Relaxed point defects in LiInSiO4 (Pnma)

Each is one defect in a periodic cell, named by the atoms that it adds and removes. Nearby atoms may have rearranged, and its site needn't be the most stable one. Unless it was free, the lattice is the bulk crystal's, which may come from another functional.

Li in place of one In atom (In15Li17O64Si16, charge -1, atomic moments summing to 0.9 μB), loosely relaxed in r2SCAN:
112
Lattice="0 -6.073 -9.6924 0 6.073 -9.6924 10.4929 -6.073 0" pbc="T T T"
O 1.715 -0.244 -18.059
Si 0.937 -1.481 -17.335
Li 5.242 -3.029 -16.962
Si 9.604 -4.557 -16.605
O 0.608 1.516 -15.978
O 8.823 -5.822 -15.853
O 8.824 -3.291 -15.853
O 6.276 -1.549 -15.763
O 3.547 -3.291 -15.655
O 0.989 -1.525 -15.72
O 3.574 0.214 -15.653
O 5.83 -4.558 -15.551
Si 4.331 -4.558 -14.922
In 2.885 -1.505 -14.671
Li -0.001 -3.028 -14.547
Li 0.052 0.016 -14.538
In 7.622 -4.557 -14.43
Si 6.168 -1.53 -14.161
O 4.676 -1.542 -13.525
O 6.964 -6.323 -13.423
O 6.964 -2.791 -13.423
O 4.243 -4.557 -13.319
O 9.493 -4.557 -13.335
O 1.71 -2.79 -13.23
O 1.69 -0.253 -13.227
O 9.918 -7.609 -13.126
Si 0.921 -1.529 -12.493
In 2.376 -4.557 -12.218
In 2.355 1.515 -12.221
Li 5.247 -6.063 -12.117
Li 5.246 -3.051 -12.116
Li 5.224 -0.007 -12.12
In 8.138 -7.594 -11.997
In 8.139 -1.52 -11.998
Si 9.578 -4.557 -11.727
O 0.571 -4.557 -11.113
O 0.575 1.515 -11.089
O 8.781 -9.367 -11.006
O 8.793 -5.825 -11
O 8.794 -3.288 -10.999
O 6.261 -7.607 -10.92
O 1.007 -1.524 -10.89
O 6.261 -1.508 -10.92
O 1.008 4.556 -10.89
O 3.57 -5.824 -10.822
O 5.84 -4.557 -10.771
O 3.57 -3.291 -10.822
O 3.525 0.241 -10.784
O 3.525 2.791 -10.785
O 5.801 1.516 -10.707
Si 4.359 -4.557 -10.063
Si 4.309 1.516 -10.062
In 2.872 -7.545 -9.766
In 2.871 -1.57 -9.767
Li 0.074 -6.016 -9.656
Li 0.074 -3.099 -9.656
Li 0.002 -0.022 -9.682
Li 0.002 3.053 -9.681
In 7.58 -4.557 -9.582
In 7.597 1.516 -9.585
Si 6.171 -7.602 -9.313
Si 6.17 -1.513 -9.313
O 4.681 -7.609 -8.678
O 4.68 -1.505 -8.678
O 6.949 -8.872 -8.576
O 6.967 -6.34 -8.594
O 6.968 -2.774 -8.595
O 6.949 -0.243 -8.577
O 9.474 -10.63 -8.514
O 4.345 -4.557 -8.486
O 9.466 -4.557 -8.492
O 4.235 1.516 -8.455
O 1.715 -2.798 -8.367
O 1.691 -0.251 -8.363
O 1.69 3.282 -8.363
O 9.921 -7.608 -8.271
O 9.922 -1.506 -8.27
Si 0.936 -1.561 -7.643
Li 2.312 -4.557 -7.479
Li 5.065 -6.021 -7.382
Li 5.063 -3.093 -7.382
In 2.346 1.516 -7.381
Li 5.243 -0.012 -7.269
In 8.136 -7.589 -7.16
In 8.137 -1.526 -7.159
Si 9.565 -4.557 -6.887
O 8.779 -5.822 -6.151
O 8.78 -3.292 -6.15
O 0.562 1.515 -6.246
O 6.276 -1.494 -6.071
O 3.572 -3.257 -5.962
O 0.989 -1.517 -6.028
O 3.547 0.248 -5.963
O 5.799 -4.558 -5.846
Si 4.27 -4.557 -5.26
In 2.885 -1.538 -4.979
Li 0.001 -0.013 -4.855
Li 0.051 -3.057 -4.846
In 7.587 -4.557 -4.734
Si 6.169 -1.512 -4.469
O 4.676 -1.499 -3.833
O 6.942 -6.33 -3.733
O 9.469 -4.557 -3.653
O 6.943 -2.785 -3.733
O 4.199 -4.557 -3.637
O 1.689 -2.79 -3.534
O 1.711 -0.252 -3.538
O 9.918 -7.578 -3.434
Si 0.921 -1.513 -2.802
Li 5.223 -3.032 -2.428
Si 9.567 -4.557 -2.048
O 8.78 -5.82 -1.314

Si in place of one O atom (In16Li16O63Si17, charge +2), loosely relaxed in r2SCAN:
112
Lattice="0 -6.073 -9.6924 0 6.073 -9.6924 10.4929 -6.073 0" pbc="T T T"
O 1.722 -0.291 -18.111
Si 0.938 -1.505 -17.317
Li 5.284 -2.995 -16.945
Si 9.563 -4.527 -16.595
O 0.585 1.577 -16.015
O 8.8 -3.256 -15.851
O 8.825 -5.806 -15.845
O 6.253 -1.51 -15.768
O 1.042 -1.494 -15.708
O 3.497 0.246 -15.694
O 5.91 -4.567 -15.627
O 3.657 -3.242 -15.629
Si 4.444 -4.547 -14.96
In 2.932 -1.485 -14.64
Li 0.007 -0.025 -14.531
In 7.648 -4.556 -14.425
Si 6.187 -1.507 -14.158
O 4.704 -1.515 -13.501
O 6.97 -6.334 -13.446
O 6.976 -2.786 -13.445
O 9.516 -4.628 -13.35
O 4.419 -4.538 -13.342
O 1.759 -2.921 -13.287
O 9.974 -7.691 -13.062
O 1.774 -0.394 -13.063
In 2.527 -4.739 -12.517
Si 0.981 -1.704 -12.486
Li 5.433 -3.045 -12.171
In 2.352 1.485 -12.22
Li 5.324 -6.104 -12.125
Li 5.215 -0.038 -12.118
In 8.139 -7.596 -12.037
In 8.181 -1.533 -12.023
Si 9.582 -4.595 -11.744
O 0.702 -4.524 -11.161
O 0.574 1.459 -11.09
O 8.806 -9.391 -11.005
O 8.789 -5.85 -10.98
O 8.787 -3.324 -11.033
O 6.288 -7.532 -10.949
O 3.596 -5.921 -10.892
O 6.328 -1.512 -10.919
O 1.02 4.531 -10.926
O 1.062 -1.996 -10.85
O 3.557 0.215 -10.752
O 3.525 2.757 -10.816
O 5.716 -4.4 -10.727
O 3.134 -3.488 -10.654
O 5.808 1.537 -10.727
Si 4.266 -4.648 -10.073
Si 4.326 1.526 -10.061
Si 1.496 -3.465 -10.034
In 2.897 -7.635 -9.806
In 7.577 -4.551 -9.603
Li 10.414 -0.153 -9.629
In 7.547 1.424 -9.612
Li 0.004 3.007 -9.647
Li 10.356 -5.806 -9.54
Li 9.361 -8.847 -9.3
Si 6.225 -7.587 -9.343
Si 6.264 -1.565 -9.315
In 2.95 -1.156 -9.293
O 7.161 -8.799 -8.686
O 4.735 -7.703 -8.712
O 6.934 -6.291 -8.58
O 7.043 -2.808 -8.573
O 4.812 -1.603 -8.617
O 7.002 -0.281 -8.566
O 9.409 -10.603 -8.508
O 4.238 -4.656 -8.478
O 4.243 1.458 -8.456
O 9.429 -4.483 -8.446
O 1.406 0.249 -8.356
O 1.71 3.305 -8.369
O 9.969 -7.52 -8.264
O 9.933 -1.508 -8.246
Si 0.99 -1.223 -7.708
In 2.289 -4.512 -7.53
Li 5.226 -6.087 -7.28
Li 5.311 -3.07 -7.258
Li 5.367 -0.021 -7.25
In 2.378 1.684 -7.247
In 8.135 -7.524 -7.084
In 8.163 -1.519 -7.113
Si 9.574 -4.497 -6.844
O 0.552 1.615 -6.157
O 8.811 -5.79 -6.12
O 3.521 -3.306 -6.066
O 8.772 -3.259 -6.08
O 1.079 -1.462 -6.12
O 6.27 -1.529 -6.079
O 5.798 -4.568 -5.86
O 3.563 0.29 -5.927
Si 4.283 -4.568 -5.275
In 2.92 -1.569 -5.029
Li 0.039 -3.029 -4.917
Li 10.486 -3.042 -4.859
Li 10.465 -6.05 -4.823
In 7.58 -4.55 -4.718
Si 6.171 -1.528 -4.477
O 4.67 -1.52 -3.858
O 6.983 -6.326 -3.726
O 4.177 -4.561 -3.664
O 6.944 -2.792 -3.719
O 9.515 -4.594 -3.622
O 1.708 -2.846 -3.582
O 1.686 -0.335 -3.616
O 9.928 -7.641 -3.481
Si 0.922 -1.598 -2.836
Li 5.208 -3.045 -2.464
Si 9.593 -4.567 -2.034
O 8.907 -5.856 -1.275

Si in place of one O atom (In16Li16O63Si17, charge +4), loosely relaxed in r2SCAN:
112
Lattice="0 -6.073 -9.6924 0 6.073 -9.6924 10.4929 -6.073 0" pbc="T T T"
O 1.741 -0.33 -18.057
Si 0.935 -1.564 -17.303
Li 5.286 -3 -16.95
Si 9.569 -4.537 -16.587
O 0.578 1.5 -15.974
O 8.804 -5.814 -15.865
O 8.809 -3.255 -15.854
O 3.604 -3.283 -15.662
O 1.033 -1.606 -15.694
O 6.169 -1.527 -15.744
O 3.518 0.248 -15.653
O 5.891 -4.567 -15.626
Si 4.42 -4.559 -14.966
In 2.938 -1.512 -14.654
Li 10.487 -6.054 -14.521
Li 10.37 -8.979 -14.43
In 7.648 -4.544 -14.431
Si 6.155 -1.516 -14.132
O 4.676 -1.534 -13.469
O 6.98 -6.309 -13.449
O 9.53 -4.61 -13.357
O 6.969 -2.786 -13.438
O 4.387 -4.538 -13.349
O 1.745 -2.905 -13.236
O 1.817 -0.364 -13.077
O 9.991 -7.641 -13.009
In 2.507 -4.734 -12.511
Si 1.009 -1.639 -12.48
In 2.362 1.535 -12.257
Li 5.425 -3.073 -12.197
Li 5.258 0.053 -12.194
Li 5.312 -6.081 -12.14
In 8.124 -7.572 -12.019
In 8.151 -1.528 -11.996
Si 9.592 -4.586 -11.752
O 0.707 -4.457 -11.091
O 0.59 1.428 -11.091
O 8.853 -9.32 -10.955
O 6.262 -7.498 -10.955
O 8.786 -5.839 -10.991
O 8.797 -3.316 -11.034
O 3.522 -5.851 -10.875
O 6.297 -1.517 -10.9
O 3.658 0.317 -10.894
O 1.01 4.557 -10.907
O 1.161 -1.867 -10.798
O 5.899 1.619 -10.792
O 3.556 2.821 -10.844
O 5.673 -4.379 -10.722
O 3.117 -3.402 -10.576
Si 4.419 1.608 -10.149
Si 4.243 -4.626 -10.038
Si 1.45 -3.403 -10.005
In 2.884 -7.615 -9.805
Li 10.334 -5.916 -9.659
In 7.533 -4.554 -9.651
Li 10.44 -3.051 -9.674
In 3.113 -1.223 -9.711
Li 10.41 -0.195 -9.642
In 7.572 1.431 -9.578
Si 6.198 -7.568 -9.351
Si 6.249 -1.579 -9.297
Li 9.349 -8.73 -9.192
O 7.15 -8.777 -8.687
O 4.71 -7.707 -8.715
O 6.891 -6.274 -8.579
O 7.024 -2.823 -8.551
O 4.754 -1.641 -8.637
O 6.978 -0.288 -8.561
O 9.447 -10.554 -8.505
O 9.381 -4.522 -8.531
O 4.354 1.469 -8.545
O 4.195 -4.659 -8.449
O 1.844 -0.279 -8.39
O 1.672 3.213 -8.363
O 9.942 -1.527 -8.264
O 9.91 -7.293 -8.141
In 2.31 -4.559 -7.407
In 2.552 1.59 -7.443
Li 5.203 -6.095 -7.276
Si 0.711 -0.749 -7.296
Li 5.317 -3.088 -7.236
Li 5.414 -0.025 -7.233
In 8.017 -7.561 -7.051
In 8.194 -1.55 -7.122
Si 9.465 -4.628 -6.945
O 0.526 0.856 -6.622
O 8.659 -5.795 -6.098
O 3.549 -3.305 -6.05
O 9.013 -3.305 -6.102
O 1.11 -1.677 -6.084
O 6.315 -1.546 -6.093
O 3.551 0.273 -5.956
O 5.827 -4.557 -5.864
Si 4.321 -4.556 -5.26
In 2.933 -1.578 -5.002
Li 0.053 -3.065 -4.897
In 7.569 -4.54 -4.682
Li 10.282 -6.095 -4.611
Si 6.199 -1.501 -4.493
O 4.697 -1.492 -3.872
O 6.958 -6.326 -3.713
O 4.224 -4.512 -3.655
O 6.989 -2.761 -3.738
O 9.539 -4.54 -3.594
O 1.704 -2.813 -3.562
O 1.634 -0.303 -3.624
O 9.902 -7.626 -3.447
Si 0.904 -1.577 -2.818
Li 5.223 -2.977 -2.501
Si 9.587 -4.513 -1.994
O 8.907 -5.818 -1.271

Si in place of one O atom (In16Li16O63Si17, charge +6), loosely relaxed in r2SCAN:
112
Lattice="0 -6.073 -9.6924 0 6.073 -9.6924 10.4929 -6.073 0" pbc="T T T"
O 1.73 -0.313 -18.043
Si 0.947 -1.572 -17.281
Li 5.236 -2.977 -16.909
Si 9.895 -4.249 -16.737
O 8.827 -5.471 -16.562
O 0.717 1.506 -15.863
O 6.186 -1.545 -15.775
O 5.898 -4.564 -15.653
O 1.058 -1.565 -15.663
O 3.608 -3.309 -15.614
O 3.627 0.152 -15.444
Si 4.442 -4.597 -14.949
In 7.75 -4.519 -14.654
Li 10.339 -8.967 -14.461
In 2.945 -1.61 -14.52
Li 0.222 0.069 -14.462
Si 6.186 -1.557 -14.155
O 7.069 -6.288 -13.601
O 7.03 -2.839 -13.533
O 9.524 -4.687 -13.437
O 4.728 -1.614 -13.442
O 4.387 -4.592 -13.326
O 9.972 -7.748 -12.987
O 1.809 -2.942 -13.042
O 1.762 -0.43 -12.976
In 2.502 -4.816 -12.47
Si 0.95 -1.705 -12.374
Li 5.262 -6.097 -12.202
Li 5.44 -3.122 -12.231
Li 5.256 -0.032 -12.16
In 2.334 1.507 -12.24
In 8.08 -7.562 -12.105
In 8.127 -1.571 -12.037
Si 9.537 -4.635 -11.816
O 0.609 -4.567 -11.087
O 8.708 -3.383 -11.111
O 0.528 1.434 -11.136
O 8.79 -9.378 -10.953
O 6.236 -7.457 -10.998
O 8.758 -5.888 -11.01
O 6.284 -1.499 -10.962
O 3.598 0.244 -10.871
O 5.802 1.634 -10.857
O 1.037 4.515 -10.922
O 3.408 -5.749 -10.77
O 3.461 2.772 -10.821
O 0.941 -1.969 -10.664
O 5.434 -4.157 -10.566
Si 4.347 1.563 -10.158
Si 0.986 -3.495 -9.923
In 2.886 -7.649 -9.785
Si 4.102 -4.614 -9.803
Li 10.433 -0.435 -9.811
In 7.482 -4.543 -9.68
O 2.63 -3.515 -9.68
Li 10.441 -3.116 -9.688
In 7.424 1.435 -9.655
Li 10.341 -5.801 -9.64
In 3.046 -1.261 -9.633
Li 9.102 -8.263 -9.437
Si 6.197 -7.584 -9.394
Si 6.209 -1.608 -9.365
O 7.249 -8.767 -8.769
O 4.731 -7.806 -8.751
O 4.732 -1.753 -8.682
O 6.88 -6.284 -8.618
O 9.353 -4.467 -8.554
O 0.012 -3.791 -8.634
O 7.055 -2.793 -8.603
O 6.899 -0.275 -8.638
O 4.35 1.417 -8.552
O 1.799 -0.224 -8.407
O 4.285 -4.872 -8.253
O 9.982 -1.559 -8.302
O 1.712 3.226 -8.328
O 9.879 -7.156 -8.165
In 2.571 1.592 -7.419
Si 0.677 -0.668 -7.291
Li 5.404 -0.003 -7.275
Li 5.338 -6.11 -7.167
In 2.491 -4.828 -7.161
Li 5.385 -3.105 -7.192
In 8.211 -1.482 -7.236
In 8.025 -7.469 -7.068
Si 9.456 -4.548 -6.967
O 0.518 0.925 -6.619
O 9.046 -9.142 -6.282
O 6.364 -1.528 -6.172
O 8.661 -5.723 -6.114
O 9.01 -3.224 -6.126
O 1.12 -1.648 -6.136
O 3.592 -3.373 -5.97
O 3.575 0.251 -5.971
O 5.866 -4.568 -5.819
Si 4.4 -4.578 -5.138
In 2.937 -1.596 -5.034
Li 0.081 -3.017 -4.855
In 7.593 -4.535 -4.669
Li 10.262 -6.119 -4.621
Si 6.226 -1.48 -4.57
O 4.729 -1.452 -3.934
O 6.97 -2.749 -3.774
O 6.98 -6.359 -3.745
O 9.501 -4.6 -3.589
O 1.709 -2.848 -3.591
O 1.638 -0.341 -3.639
O 4.259 -4.514 -3.549
O 9.909 -7.653 -3.433
Si 0.921 -1.617 -2.832
Li 5.212 -2.997 -2.539
Si 9.497 -4.583 -1.999
O 8.844 -5.855 -1.194

Si in place of one O atom (In16Li16O63Si17, charge -2), loosely relaxed in r2SCAN:
112
Lattice="0 -6.073 -9.6924 0 6.073 -9.6924 10.4929 -6.073 0" pbc="T T T"
O 9.373 -4.73 -18.104
O 1.823 -0.418 -18.019
Si 0.956 -1.625 -17.339
Li 5.23 -3.07 -16.993
Si 9.57 -4.616 -16.524
O 8.748 -5.861 -15.763
O 8.792 -3.309 -15.835
O 6.236 -1.547 -15.753
O 0.534 1.396 -15.835
O 1.032 -1.632 -15.731
O 5.834 -4.554 -15.579
O 3.539 -3.307 -15.644
O 3.562 0.237 -15.63
Si 4.342 -4.582 -14.944
Li 10.474 -6.089 -14.58
In 2.873 -1.54 -14.627
In 7.592 -4.567 -14.407
Si 6.154 -1.53 -14.148
O 4.663 -1.537 -13.521
O 6.906 -6.339 -13.439
O 6.947 -2.795 -13.422
O 9.866 -7.589 -13.307
O 4.264 -4.596 -13.348
O 9.457 -4.53 -13.324
O 1.659 -0.208 -13.307
O 1.692 -2.732 -13.133
Si 0.821 -1.438 -12.548
Li 5.247 -6.107 -12.156
In 2.432 -4.529 -12.174
In 2.346 1.504 -12.229
In 8.14 -7.567 -12.078
Li 5.327 -3.109 -12.136
Li 5.244 -0.047 -12.081
In 8.155 -1.52 -12.005
Si 9.564 -4.532 -11.725
O 0.575 -4.855 -11.321
O 0.567 1.601 -11.103
O 8.84 -9.336 -11.045
O 8.775 -5.808 -11.024
O 3.824 -3.353 -10.952
O 8.792 -3.267 -10.985
O 0.693 -1.21 -10.997
O 6.3 -7.654 -10.923
O 6.295 -1.532 -10.912
O 1.062 4.518 -10.895
O 3.631 -5.873 -10.798
O 5.973 -4.687 -10.822
O 3.542 0.214 -10.798
O 3.556 2.75 -10.815
O 5.824 1.484 -10.698
Si 4.496 -4.612 -10.12
Si 4.328 1.483 -10.065
Li 9.954 -8.291 -9.882
In 2.921 -7.624 -9.807
In 2.958 -1.578 -9.762
Li 0.154 0.209 -9.659
Li 0.003 3.08 -9.712
Li 0.127 -5.952 -9.612
In 7.618 1.499 -9.579
In 7.626 -4.594 -9.549
Si 6.199 -7.632 -9.318
Si 6.228 -1.53 -9.305
Si 1.374 -3.264 -9.019
O 4.708 -7.677 -8.685
O 6.997 -8.885 -8.581
O 6.956 -6.366 -8.571
O 7.009 -2.8 -8.588
O 4.768 -1.48 -8.64
O 7.01 -0.27 -8.575
O 4.56 -4.621 -8.52
O 9.483 -4.482 -8.475
O 4.254 1.505 -8.463
O 1.616 -0.161 -8.355
O 1.678 3.168 -8.412
O 9.954 -1.531 -8.266
O 9.79 -7.273 -8.238
Si 0.843 -1.508 -7.686
In 2.43 -4.602 -7.36
In 2.341 1.483 -7.351
Li 5.294 -6.047 -7.317
Li 5.239 -3.068 -7.321
Li 5.253 -0.04 -7.297
In 8.109 -7.598 -7.094
In 8.16 -1.516 -7.149
Si 9.563 -4.55 -6.869
O 0.544 1.526 -6.196
O 8.745 -5.793 -6.13
O 8.776 -3.275 -6.147
O 6.252 -1.544 -6.08
O 0.939 -1.468 -6.04
O 3.576 0.224 -5.991
O 3.644 -3.283 -5.892
O 5.842 -4.624 -5.84
Si 4.36 -4.579 -5.19
In 2.852 -1.536 -5.019
Li 0.047 -3.066 -4.877
Li 10.465 -3.042 -4.859
Li 0.017 0.007 -4.855
In 7.593 -4.553 -4.721
Si 6.124 -1.539 -4.483
O 4.64 -1.53 -3.841
O 6.942 -6.345 -3.727
O 9.432 -4.518 -3.685
O 6.909 -2.795 -3.73
O 4.254 -4.609 -3.585
O 1.693 -2.803 -3.551
O 1.794 -0.269 -3.55
O 9.948 -7.539 -3.416
Si 0.964 -1.497 -2.807
Li 5.251 -3.066 -2.412
Si 9.57 -4.576 -2.085
O 8.7 -5.781 -1.351

Si in place of one O atom (In16Li16O63Si17, charge +3, atomic moments summing to 0.7 μB), loosely relaxed in r2SCAN:
112
Lattice="0 -6.073 -9.6924 0 6.073 -9.6924 10.4929 -6.073 0" pbc="T T T"
O 1.758 -0.332 -18.077
Si 0.941 -1.546 -17.32
Li 5.277 -3 -16.95
Si 9.577 -4.521 -16.579
O 0.592 1.509 -15.98
O 8.812 -5.796 -15.854
O 8.817 -3.245 -15.831
O 3.623 -3.271 -15.652
O 1.031 -1.61 -15.714
O 6.167 -1.537 -15.734
O 3.496 0.244 -15.695
O 5.899 -4.571 -15.62
Si 4.427 -4.564 -14.963
In 2.924 -1.495 -14.652
Li 10.376 -9.007 -14.465
Li 0.003 0.019 -14.528
In 7.648 -4.545 -14.415
Si 6.147 -1.523 -14.121
O 4.664 -1.538 -13.468
O 6.977 -6.316 -13.438
O 4.382 -4.554 -13.352
O 6.959 -2.79 -13.421
O 9.527 -4.609 -13.348
O 1.699 -2.922 -13.301
O 9.942 -7.633 -13.115
O 1.771 -0.379 -13.093
In 2.488 -4.744 -12.519
Si 0.945 -1.671 -12.528
Li 5.392 -3.071 -12.173
In 2.369 1.49 -12.23
Li 5.312 -6.112 -12.145
Li 5.22 -0.001 -12.147
In 8.139 -7.577 -12.019
In 8.155 -1.523 -11.983
Si 9.595 -4.586 -11.744
O 0.722 -4.469 -11.074
O 0.591 1.453 -11.087
O 8.845 -9.331 -10.963
O 6.278 -7.519 -10.953
O 8.808 -5.848 -10.982
O 8.795 -3.32 -11.028
O 3.604 -5.973 -10.918
O 0.973 -1.93 -10.889
O 6.309 -1.519 -10.878
O 1.012 4.543 -10.914
O 5.709 -4.425 -10.758
O 3.146 -3.551 -10.77
O 3.641 0.275 -10.817
O 5.893 1.589 -10.776
O 3.563 2.791 -10.84
Si 4.26 -4.691 -10.113
Si 4.413 1.575 -10.123
Si 1.575 -3.314 -10.047
In 2.895 -7.638 -9.814
Li 10.443 -3.044 -9.671
Li 10.464 -0.146 -9.653
Li 10.414 -5.899 -9.643
In 7.54 -4.559 -9.647
In 7.596 1.456 -9.591
In 3.087 -1.221 -9.481
Si 6.201 -7.574 -9.349
Si 6.291 -1.552 -9.272
Li 9.452 -8.711 -9.229
O 7.154 -8.776 -8.68
O 4.718 -7.718 -8.707
O 6.884 -6.273 -8.58
O 7.06 -2.817 -8.553
O 7.062 -0.271 -8.562
O 9.456 -10.522 -8.492
O 4.204 -4.651 -8.519
O 9.385 -4.515 -8.502
O 4.851 -1.546 -8.525
O 4.364 1.494 -8.513
O 1.715 -0.06 -8.381
O 1.663 3.223 -8.376
O 9.947 -1.503 -8.274
O 9.898 -7.269 -8.106
In 2.277 -4.487 -7.524
In 2.546 1.643 -7.412
Li 5.179 -6.082 -7.304
Si 0.68 -0.669 -7.261
Li 5.323 -3.064 -7.24
Li 5.444 -0.016 -7.242
In 8.009 -7.57 -7.053
In 8.217 -1.534 -7.11
Si 9.421 -4.614 -6.913
O 0.457 0.884 -6.493
O 8.584 -5.781 -6.098
O 3.534 -3.307 -6.077
O 8.97 -3.289 -6.081
O 1.144 -1.656 -6.121
O 6.341 -1.543 -6.079
O 3.547 0.28 -5.956
O 5.805 -4.557 -5.865
Si 4.287 -4.569 -5.286
In 2.938 -1.585 -5.007
Li 0.075 -3.069 -4.907
In 7.539 -4.543 -4.657
Li 10.273 -6.074 -4.588
Si 6.203 -1.509 -4.484
O 4.697 -1.51 -3.88
O 6.946 -6.334 -3.696
O 4.193 -4.542 -3.675
O 6.971 -2.772 -3.716
O 9.534 -4.548 -3.585
O 1.71 -2.838 -3.562
O 1.636 -0.325 -3.631
O 9.905 -7.638 -3.45
Si 0.91 -1.599 -2.823
Li 5.218 -3.004 -2.49
Si 9.623 -4.515 -1.982
O 8.927 -5.822 -1.267

Si in place of one O atom (In16Li16O63Si17, charge +5, atomic moments summing to 0.6 μB), loosely relaxed in r2SCAN:
112
Lattice="0 -6.073 -9.6924 0 6.073 -9.6924 10.4929 -6.073 0" pbc="T T T"
O 1.732 -0.322 -18.061
Si 0.936 -1.576 -17.306
Li 5.276 -2.995 -16.942
Si 9.584 -4.517 -16.619
O 0.587 1.515 -15.98
O 8.816 -5.797 -15.909
O 8.823 -3.246 -15.876
O 3.605 -3.301 -15.661
O 1.065 -1.593 -15.697
O 6.167 -1.535 -15.74
O 5.897 -4.572 -15.634
O 3.614 0.196 -15.561
Si 4.43 -4.578 -14.972
In 2.964 -1.565 -14.616
Li 10.365 -8.986 -14.458
Li 10.47 -6.046 -14.539
In 7.662 -4.545 -14.455
Si 6.166 -1.527 -14.125
O 6.975 -6.299 -13.462
O 9.53 -4.611 -13.369
O 6.982 -2.799 -13.442
O 4.695 -1.558 -13.439
O 4.389 -4.54 -13.35
O 1.753 -2.895 -13.186
O 9.969 -7.626 -13.074
O 1.812 -0.339 -13.117
In 2.509 -4.771 -12.552
Si 0.976 -1.591 -12.533
In 2.37 1.544 -12.255
Li 5.448 -3.074 -12.19
Li 5.291 0.046 -12.174
Li 5.31 -6.063 -12.141
In 8.112 -7.555 -12.039
In 8.149 -1.542 -12.001
Si 9.589 -4.588 -11.764
O 0.677 -4.469 -11.141
O 0.589 1.425 -11.105
O 8.857 -9.308 -10.983
O 6.251 -7.47 -10.963
O 8.78 -5.841 -11.001
O 8.789 -3.325 -11.038
O 3.45 -5.779 -10.852
O 6.304 -1.511 -10.894
O 3.667 0.325 -10.91
O 1.013 4.567 -10.917
O 1.073 -1.79 -10.839
O 5.909 1.633 -10.782
O 3.558 2.827 -10.846
O 5.592 -4.313 -10.653
O 2.984 -3.344 -10.35
Si 1.305 -3.308 -10.189
Si 4.425 1.618 -10.153
Si 4.178 -4.604 -9.963
In 2.881 -7.617 -9.815
Li 10.343 -5.915 -9.668
In 7.528 -4.554 -9.655
Li 10.433 -3.067 -9.677
In 3.17 -1.174 -9.674
Li 10.398 -0.222 -9.659
In 7.575 1.425 -9.57
Si 6.194 -7.558 -9.36
Si 6.273 -1.587 -9.292
Li 9.228 -8.677 -9.208
O 7.168 -8.763 -8.709
O 4.706 -7.706 -8.725
O 6.88 -6.265 -8.578
O 4.784 -1.665 -8.616
O 6.995 -0.29 -8.558
O 4.343 1.446 -8.552
O 9.505 -10.511 -8.545
O 9.389 -4.533 -8.543
O 7.05 -2.828 -8.547
O 4.142 -4.685 -8.377
O 1.831 -0.295 -8.412
O 1.684 3.214 -8.367
O 9.947 -1.535 -8.267
O 9.91 -7.304 -8.153
In 2.548 1.581 -7.444
Si 0.708 -0.762 -7.304
Li 5.264 -6.106 -7.235
In 2.384 -4.75 -7.209
Li 5.34 -3.083 -7.205
Li 5.435 -0.025 -7.231
In 8.203 -1.556 -7.118
In 8.014 -7.556 -7.048
Si 9.471 -4.636 -6.959
O 0.533 0.839 -6.629
O 8.667 -5.799 -6.104
O 9.03 -3.31 -6.115
O 1.137 -1.709 -6.12
O 6.32 -1.548 -6.097
O 3.566 -3.356 -5.993
O 3.555 0.26 -5.962
O 5.866 -4.555 -5.858
Si 4.392 -4.565 -5.194
In 2.937 -1.594 -5.012
Li 0.045 -3.062 -4.894
In 7.59 -4.536 -4.682
Li 10.259 -6.109 -4.623
Si 6.195 -1.495 -4.497
O 4.694 -1.483 -3.875
O 6.969 -6.332 -3.719
O 6.988 -2.755 -3.74
O 1.618 -0.317 -3.651
O 4.278 -4.511 -3.599
O 9.535 -4.546 -3.621
O 1.706 -2.819 -3.57
O 9.898 -7.636 -3.453
Si 0.9 -1.587 -2.828
Li 5.241 -2.969 -2.493
Si 9.538 -4.522 -2.027
O 8.887 -5.817 -1.281
